Relaxed structures: Pm-3m Ti3AlN(110) on P63/mmc CaIn2P2(10-10)

3 cells of Ti3AlN(110) on 1 of CaIn2P2(10-10), with [001] along [1-210]; the film is strained by −0.1% and −1.8% in the plane and +1.1% along its normal. The learned potential PET-MAD placed the film on the substrate, for up to three pairs of terminations. DFT then relaxed up to 6 Å on each side of the interface, with the rest of the substrate held and the rest of the film rigid, and the same atoms of each slab alone.

The interface (12 Al, 14 Ca, 28 In, 12 N, 28 P and 36 Ti atoms), relaxed in r2SCAN+rVV10:
130
Lattice="4.0356 0 0 0 17.422 0 0 0 50.4" pbc="T T F"
In 0 14.463 7.241
In 4.032 11.68 7.255
P 2.015 10.34 7.943
P 2.017 15.808 7.932
Ca 4.033 0.169 9.276
Ca 4.033 8.543 9.276
P 2.014 1.776 10.304
P 2.016 6.936 10.299
In 2.015 11.673 10.325
In 2.017 14.475 10.318
In 4.032 2.977 11.393
In 4.035 5.742 11.39
P 4.033 10.515 11.47
P 4.034 15.623 11.469
Ca 2.016 0.076 12.636
Ca 2.015 8.633 12.633
P 0 1.789 13.812
P 0 6.922 13.812
In 0 11.677 13.812
In 0 14.456 13.812
In 2.018 2.966 14.977
In 2.018 5.745 14.977
P 2.018 10.5 14.977
P 2.018 15.633 14.977
Ca 0 0 16.142
Ca 0 8.711 16.142
P 2.018 1.789 17.306
P 2.018 6.922 17.306
In 2.018 11.677 17.306
In 2.018 14.456 17.306
In 0 2.966 18.471
In 0 5.745 18.471
P 0 10.5 18.471
P 0 15.633 18.471
Ca 2.018 0 19.636
Ca 2.018 8.711 19.636
P 0 1.789 20.801
P 0 6.922 20.801
In 0 11.677 20.801
In 0 14.456 20.801
In 2.018 2.966 21.966
In 2.018 5.745 21.966
P 2.018 10.5 21.966
P 2.018 15.633 21.966
Ca 0 0 23.131
Ca 0 8.711 23.131
P 2.018 1.789 24.296
P 2.018 6.922 24.296
In 2.018 11.677 24.296
In 2.018 14.456 24.296
In 0 2.966 25.461
In 0 5.745 25.461
P 0 10.5 25.461
P 0 15.633 25.461
Ca 2.018 8.845 26.421
Ca 2.017 17.393 26.534
P 4.033 1.723 27.712
P 0 7.145 27.653
In 4.032 14.424 28.065
In 2.015 3.131 28.553
In 4.025 11.691 28.616
In 2.018 5.949 28.748
P 2.013 15.162 29.699
Ca 4.025 8.938 29.967
Ca 4.03 17.09 30.056
P 2.006 11.038 30.479
P 2.012 1.539 30.645
P 2.006 7.363 31.01
In 4.028 5.509 31.542
In 4.029 2.636 31.599
Ti 2.012 15.299 32.413
Ti 2.01 12.531 32.472
Ti 2.009 9.544 32.556
Ti 2.011 0.792 33.007
Ti 2.011 3.87 33.01
Ti 2.01 6.654 33.227
Al 4.028 11.173 34.005
N 2.01 14.005 33.983
Ti 4.028 13.999 34.113
Al 4.029 16.834 34.096
N 2.01 8.363 34.232
N 2.01 2.383 34.33
Ti 4.028 2.314 34.446
Al 4.028 5.347 34.441
Ti 4.028 8.341 34.411
Ti 2.01 15.534 35.523
Ti 2.01 9.883 35.62
Ti 2.01 12.709 35.632
Ti 2.01 0.978 35.809
Ti 2.01 3.926 35.759
Ti 2.01 6.99 35.901
N 2.01 11.209 37.145
Ti 4.028 11.234 37.121
Al 4.027 14.079 37.079
Al 4.027 2.436 37.221
N 2.01 5.37 37.205
Al 4.027 8.341 37.202
N 2.01 16.885 37.151
Ti 4.028 16.965 37.184
Ti 4.028 5.397 37.288
Ti 2.01 0.985 38.653
Ti 2.01 3.883 38.651
Ti 2.01 6.792 38.653
Ti 2.01 9.691 38.651
Ti 2.01 12.599 38.653
Ti 2.01 15.498 38.651
N 2.006 2.436 40.127
Ti 4.022 2.431 40.057
Al 4.025 5.338 40.123
N 2.006 8.244 40.127
Ti 4.022 8.238 40.057
Al 4.025 11.145 40.123
Ti 4.022 14.045 40.057
N 2.006 14.051 40.127
Al 4.025 16.952 40.123
Ti 2.007 1.026 41.65
Ti 2.007 6.834 41.65
Ti 2.007 12.641 41.65
Ti 2.007 3.841 41.656
Ti 2.007 9.648 41.656
Ti 2.007 15.456 41.656
Al 4.024 2.435 42.892
Al 4.024 8.242 42.892
Al 4.024 14.049 42.892
N 2.01 5.34 42.962
N 2.01 11.147 42.962
N 2.01 16.954 42.962
Ti 4.024 5.336 43.182
Ti 4.024 11.143 43.182
Ti 4.024 16.95 43.182

The strained slab of Pm-3m Ti3AlN(110) alone (12 Al, 12 N and 36 Ti atoms), relaxed in r2SCAN+rVV10:
60
Lattice="4.0356 0 0 0 17.422 0 0 0 24" pbc="T T F"
Ti 2.012 1.055 6.828
Ti 2.011 3.868 6.825
Ti 2.012 6.862 6.828
Ti 2.011 9.675 6.825
Ti 2.012 12.67 6.828
Ti 2.011 15.483 6.825
Al 4.03 5.366 8.142
Al 4.03 11.173 8.142
Al 4.03 16.98 8.142
N 2.011 2.463 8.217
N 2.011 8.27 8.217
N 2.011 14.078 8.217
Ti 4.029 2.463 8.341
Ti 4.029 8.27 8.341
Ti 4.029 14.077 8.341
Ti 2.013 1.014 9.702
Ti 2.013 3.911 9.702
Ti 2.013 6.821 9.702
Ti 2.013 9.718 9.702
Ti 2.013 12.629 9.702
Ti 2.013 15.525 9.702
Al 4.03 2.462 11.156
N 2.012 5.366 11.162
Ti 4.03 5.364 11.165
Al 4.03 8.269 11.156
N 2.012 11.173 11.162
Ti 4.03 11.172 11.165
Al 4.03 14.076 11.156
N 2.012 16.98 11.162
Ti 4.03 16.979 11.165
Ti 2.014 1.01 12.636
Ti 2.015 3.909 12.634
Ti 2.014 6.818 12.636
Ti 2.015 9.717 12.634
Ti 2.014 12.625 12.636
Ti 2.015 15.524 12.634
Ti 4.026 2.457 14.04
Ti 4.026 8.264 14.04
Ti 4.026 14.071 14.04
N 2.01 2.462 14.111
Al 4.029 5.363 14.107
N 2.01 8.27 14.111
Al 4.029 11.171 14.107
N 2.01 14.077 14.111
Al 4.029 16.978 14.107
Ti 2.012 1.052 15.633
Ti 2.011 3.867 15.64
Ti 2.012 6.86 15.633
Ti 2.011 9.674 15.64
Ti 2.012 12.667 15.633
Ti 2.011 15.481 15.64
Al 4.029 2.461 16.875
N 2.014 5.366 16.946
Al 4.029 8.268 16.875
N 2.014 11.173 16.946
Al 4.029 14.075 16.875
N 2.014 16.98 16.946
Ti 4.028 5.362 17.165
Ti 4.028 11.169 17.165
Ti 4.028 16.976 17.165

The interface (12 Al, 14 Ca, 28 In, 12 N, 28 P and 36 Ti atoms), relaxed in r2SCAN+rVV10:
130
Lattice="4.0356 0 0 0 17.422 0 0 0 50.4" pbc="T T F"
In 4.032 11.68 6.611
In 0 14.463 6.597
P 2.015 10.34 7.299
P 2.017 15.808 7.288
Ca 4.033 0.169 8.632
Ca 4.033 8.543 8.632
P 2.014 1.776 9.66
P 2.016 6.936 9.655
In 2.015 11.673 9.681
In 2.017 14.475 9.674
In 4.032 2.977 10.749
In 4.035 5.742 10.746
P 4.033 10.515 10.826
P 4.034 15.623 10.825
Ca 2.016 0.076 11.992
Ca 2.015 8.633 11.989
P 0 1.789 13.168
P 0 6.922 13.168
In 0 11.677 13.168
In 0 14.456 13.168
In 2.018 2.966 14.333
In 2.018 5.745 14.333
P 2.018 10.5 14.333
P 2.018 15.633 14.333
Ca 0 0 15.498
Ca 0 8.711 15.498
P 2.018 1.789 16.662
P 2.018 6.922 16.662
In 2.018 11.677 16.662
In 2.018 14.456 16.662
In 0 2.966 17.827
In 0 5.745 17.827
P 0 10.5 17.827
P 0 15.633 17.827
Ca 2.018 0 18.992
Ca 2.018 8.711 18.992
P 0 1.789 20.157
P 0 6.922 20.157
In 0 11.677 20.157
In 0 14.456 20.157
In 2.018 2.966 21.322
In 2.018 5.745 21.322
P 2.018 10.5 21.322
P 2.018 15.633 21.322
Ca 0 0 22.487
Ca 0 8.711 22.487
P 2.018 1.789 23.652
P 2.018 6.922 23.652
In 2.018 11.677 23.652
In 2.018 14.456 23.652
In 0 2.966 24.817
In 0 5.745 24.817
P 0 10.5 24.817
P 0 15.633 24.817
Ca 2.018 8.822 25.999
Ca 2.018 17.316 25.999
P 0.001 1.738 27.114
P 0.001 6.981 27.128
In 0.001 11.695 27.202
In 0.001 14.468 27.236
In 2.018 2.996 28.096
In 2.019 5.786 28.18
P 2.019 10.573 28.351
P 2.019 15.598 28.416
Ca 0.001 8.993 29.419
Ca 0.002 17.217 29.463
P 2.02 1.739 30.426
P 2.02 7.116 30.458
In 0.003 3.203 31.096
In 0.002 5.924 31.563
Ti 2.021 13.918 32.71
Ti 2.021 7.99 32.758
Ti 2.021 2.073 32.879
N 2.021 9.627 33.844
Ti 0.003 3.848 33.931
N 2.021 15.43 33.86
N 2.021 3.74 33.952
Ti 0.003 9.68 33.966
Al 0.003 12.637 34.026
Ti 0.003 15.474 33.955
Al 0.003 0.94 34.188
Al 0.003 6.815 34.159
Ti 2.021 5.279 35.315
Ti 2.021 11.12 35.251
Ti 2.021 16.897 35.294
Ti 2.021 8.203 35.526
Ti 2.021 14.008 35.512
Ti 2.021 2.381 35.601
N 2.021 0.763 36.898
Al 0.003 3.74 36.893
Ti 0.003 6.61 36.942
N 2.02 6.606 36.889
Al 0.003 9.554 36.859
Ti 0.003 12.419 36.906
N 2.021 12.398 36.871
Al 0.003 15.343 36.859
Ti 0.003 0.797 36.98
Ti 2.02 2.197 38.379
Ti 2.022 5.101 38.37
Ti 2.02 8.005 38.379
Ti 2.022 10.909 38.37
Ti 2.02 13.812 38.379
Ti 2.022 16.716 38.37
Al 0.001 0.815 39.834
N 2.017 3.663 39.842
Ti 4.033 3.696 39.796
Al 0.001 6.623 39.834
N 2.017 9.47 39.842
Ti 4.033 9.503 39.796
Al 0.001 12.43 39.834
N 2.017 15.277 39.842
Ti 4.033 15.31 39.796
Ti 2.019 5.253 41.197
Ti 2.019 11.06 41.197
Ti 2.019 16.867 41.197
Ti 2.019 2.361 41.454
Ti 2.019 8.168 41.454
Ti 2.019 13.976 41.454
Al 0.002 3.833 42.613
Al 0.002 9.64 42.613
Al 0.002 15.448 42.613
Ti 4.034 0.895 42.731
Ti 4.034 6.703 42.731
Ti 4.034 12.51 42.731
N 2.015 0.848 42.849
N 2.015 6.656 42.849
N 2.015 12.463 42.849
Ti 2.02 5.054 43.866
Ti 2.02 10.861 43.866
Ti 2.02 16.669 43.866

The strained slab of Pm-3m Ti3AlN(110) alone (12 Al, 12 N and 36 Ti atoms), relaxed in r2SCAN+rVV10:
60
Lattice="4.0356 0 0 0 17.422 0 0 0 24" pbc="T T F"
Ti 2.025 2.243 6.474
Ti 2.025 8.05 6.474
Ti 2.024 13.858 6.474
N 2.025 3.833 7.493
N 2.025 9.64 7.493
N 2.024 15.448 7.493
Ti 0.007 3.865 7.649
Ti 0.007 9.673 7.649
Ti 0.006 15.48 7.649
Al 0.007 1.009 7.715
Al 0.007 6.817 7.715
Al 0.007 12.624 7.715
Ti 2.025 5.323 8.898
Ti 2.025 11.13 8.898
Ti 2.025 16.938 8.898
Ti 2.024 2.423 9.173
Ti 2.024 8.231 9.173
Ti 2.025 14.038 9.173
N 2.024 0.805 10.506
Al 0.006 3.765 10.501
N 2.024 6.612 10.506
Al 0.006 9.572 10.501
N 2.024 12.419 10.506
Al 0.006 15.38 10.501
Ti 0.007 0.827 10.558
Ti 0.007 6.635 10.558
Ti 0.007 12.442 10.558
Ti 2.024 2.225 12.004
Ti 2.026 5.129 11.996
Ti 2.024 8.032 12.004
Ti 2.026 10.936 11.996
Ti 2.024 13.839 12.004
Ti 2.026 16.744 11.996
Ti 0.002 3.723 13.421
Ti 0.002 9.53 13.421
Ti 0.002 15.338 13.421
Al 0.005 0.843 13.46
N 2.021 3.69 13.467
Al 0.005 6.65 13.46
N 2.021 9.498 13.467
Al 0.005 12.458 13.46
N 2.021 15.305 13.467
Ti 2.023 5.28 14.822
Ti 2.023 11.087 14.822
Ti 2.023 16.895 14.822
Ti 2.023 2.389 15.08
Ti 2.023 8.196 15.08
Ti 2.023 14.003 15.08
Al 0.006 3.861 16.239
Al 0.006 9.668 16.239
Al 0.006 15.475 16.239
Ti 0.002 0.923 16.357
Ti 0.002 6.73 16.357
Ti 0.002 12.538 16.357
N 2.02 0.876 16.474
N 2.02 6.683 16.474
N 2.02 12.491 16.474
Ti 2.024 5.082 17.491
Ti 2.024 10.889 17.491
Ti 2.024 16.696 17.491

The interface (12 Al, 14 Ca, 28 In, 12 N, 28 P and 36 Ti atoms), relaxed in r2SCAN+rVV10:
130
Lattice="4.0356 0 0 0 17.422 0 0 0 50.4" pbc="T T F"
In 4.032 11.68 7.03
In 0 14.463 7.015
P 2.015 10.34 7.718
P 2.017 15.808 7.707
Ca 4.033 0.169 9.05
Ca 4.033 8.543 9.051
P 2.014 1.776 10.078
P 2.016 6.936 10.074
In 2.015 11.673 10.1
In 2.017 14.475 10.093
In 4.032 2.977 11.167
In 4.035 5.742 11.165
P 4.033 10.515 11.245
P 4.034 15.623 11.244
Ca 2.016 0.076 12.41
Ca 2.015 8.633 12.408
P 0 1.789 13.586
P 0 6.922 13.586
In 0 11.677 13.586
In 0 14.456 13.586
In 2.018 2.966 14.751
In 2.018 5.745 14.751
P 2.018 10.5 14.751
P 2.018 15.633 14.751
Ca 0 0 15.916
Ca 0 8.711 15.916
P 2.018 1.789 17.081
P 2.018 6.922 17.081
In 2.018 11.677 17.081
In 2.018 14.456 17.081
In 0 2.966 18.246
In 0 5.745 18.246
P 0 10.5 18.246
P 0 15.633 18.246
Ca 2.018 0 19.411
Ca 2.018 8.711 19.411
P 0 1.789 20.576
P 0 6.922 20.576
In 0 11.677 20.576
In 0 14.456 20.576
In 2.018 2.966 21.741
In 2.018 5.745 21.741
P 2.018 10.5 21.741
P 2.018 15.633 21.741
Ca 0 0 22.906
Ca 0 8.711 22.906
P 2.018 1.789 24.071
P 2.018 6.922 24.071
In 2.018 11.677 24.071
In 2.018 14.456 24.071
In 0 2.966 25.236
In 0 5.745 25.236
P 0 10.5 25.236
P 0 15.633 25.236
Ca 2.019 8.823 26.497
Ca 2.019 17.314 26.475
P 0.002 1.719 27.513
P 0.003 6.986 27.485
In 0.004 11.679 27.625
In 0.003 14.451 27.642
In 2.02 3.013 28.397
In 2.021 5.809 28.487
P 2.022 10.616 28.833
P 2.021 15.516 28.874
Ca 0.004 16.894 30.264
P 2.025 7.397 30.643
Ca 0.006 9.683 30.601
P 2.023 1.607 30.677
In 0.006 3.217 31.17
In 0.008 5.941 31.607
Ti 2.028 13.663 32.853
Ti 2.027 7.778 33.006
Ti 2.026 1.958 33.084
N 0.01 13.645 33.16
N 0.007 7.909 33.346
Al 2.029 10.765 33.297
Al 2.028 16.516 33.331
N 0.008 2.033 33.377
Al 2.028 4.857 33.444
Ti 0.011 12.196 34.545
Ti 0.01 0.481 34.637
Ti 0.011 6.315 34.631
Ti 0.012 9.383 34.584
Ti 0.011 15.09 34.563
Ti 0.011 3.462 34.764
N 0.012 10.77 36.113
Al 2.029 13.637 36.087
N 0.012 16.498 36.136
Al 2.029 2.008 36.199
N 0.012 4.947 36.2
Ti 2.03 4.941 36.23
Al 2.028 7.853 36.154
Ti 2.03 10.753 36.154
Ti 2.03 16.521 36.18
Ti 0.012 0.559 37.629
Ti 0.012 6.414 37.626
Ti 0.012 9.29 37.605
Ti 0.012 12.207 37.597
Ti 0.012 15.057 37.602
Ti 0.011 3.502 37.683
N 0.01 2.023 39.106
Ti 2.027 2.02 39.1
Al 2.029 4.925 39.095
N 0.01 7.83 39.106
Ti 2.027 7.827 39.1
Al 2.029 10.732 39.095
N 0.01 13.637 39.106
Ti 2.027 13.634 39.1
Al 2.029 16.54 39.095
Ti 0.012 0.578 40.568
Ti 0.01 3.474 40.566
Ti 0.012 6.385 40.568
Ti 0.01 9.281 40.566
Ti 0.012 12.192 40.568
Ti 0.01 15.088 40.566
N 0.004 4.931 42.002
Ti 2.023 4.925 42.012
N 0.004 10.739 42.002
Ti 2.023 10.732 42.012
N 0.004 16.546 42.002
Ti 2.023 16.54 42.012
Al 2.026 2.023 42.101
Al 2.026 7.83 42.101
Al 2.026 13.638 42.101
Ti 0.006 0.519 43.447
Ti 0.01 3.528 43.439
Ti 0.006 6.327 43.447
Ti 0.01 9.335 43.439
Ti 0.006 12.134 43.447
Ti 0.01 15.142 43.439

The strained slab of Pm-3m Ti3AlN(110) alone (12 Al, 12 N and 36 Ti atoms), relaxed in r2SCAN+rVV10:
60
Lattice="4.0356 0 0 0 17.422 0 0 0 24" pbc="T T F"
Ti 2.034 2.041 6.812
Ti 2.034 7.848 6.812
Ti 2.034 13.656 6.812
N 0.017 2.041 6.991
N 0.017 7.849 6.991
N 0.017 13.656 6.991
Al 2.034 4.946 7.095
Al 2.034 10.753 7.095
Al 2.034 16.56 7.095
Ti 0.017 0.557 8.347
Ti 0.017 3.527 8.344
Ti 0.017 6.365 8.347
Ti 0.017 9.334 8.344
Ti 0.017 12.172 8.347
Ti 0.017 15.142 8.344
Al 2.034 2.04 9.833
Al 2.034 7.847 9.833
Al 2.034 13.654 9.833
N 0.016 4.944 9.864
Ti 2.034 4.943 9.931
N 0.016 10.751 9.864
Ti 2.034 10.75 9.931
N 0.016 16.558 9.864
Ti 2.034 16.558 9.931
Ti 0.017 0.583 11.359
Ti 0.017 3.49 11.352
Ti 0.017 6.39 11.359
Ti 0.017 9.298 11.352
Ti 0.017 12.197 11.359
Ti 0.017 15.105 11.352
N 0.015 2.043 12.824
Ti 2.033 2.04 12.818
Al 2.035 4.945 12.812
Ti 2.033 7.848 12.818
N 0.015 7.85 12.824
Al 2.035 10.753 12.812
N 0.015 13.658 12.824
Ti 2.033 13.655 12.818
Al 2.035 16.56 12.812
Ti 0.017 0.598 14.286
Ti 0.015 3.494 14.284
Ti 0.017 6.405 14.286
Ti 0.015 9.302 14.284
Ti 0.017 12.213 14.286
Ti 0.015 15.109 14.284
Ti 2.028 4.945 15.73
N 0.009 4.952 15.72
N 0.009 10.759 15.72
Ti 2.028 10.753 15.73
N 0.009 16.566 15.72
Ti 2.028 16.56 15.73
Al 2.031 2.043 15.819
Al 2.031 7.851 15.819
Al 2.031 13.658 15.819
Ti 0.012 0.54 17.165
Ti 0.015 3.548 17.157
Ti 0.012 6.347 17.165
Ti 0.015 9.355 17.157
Ti 0.012 12.155 17.165
Ti 0.015 15.163 17.157
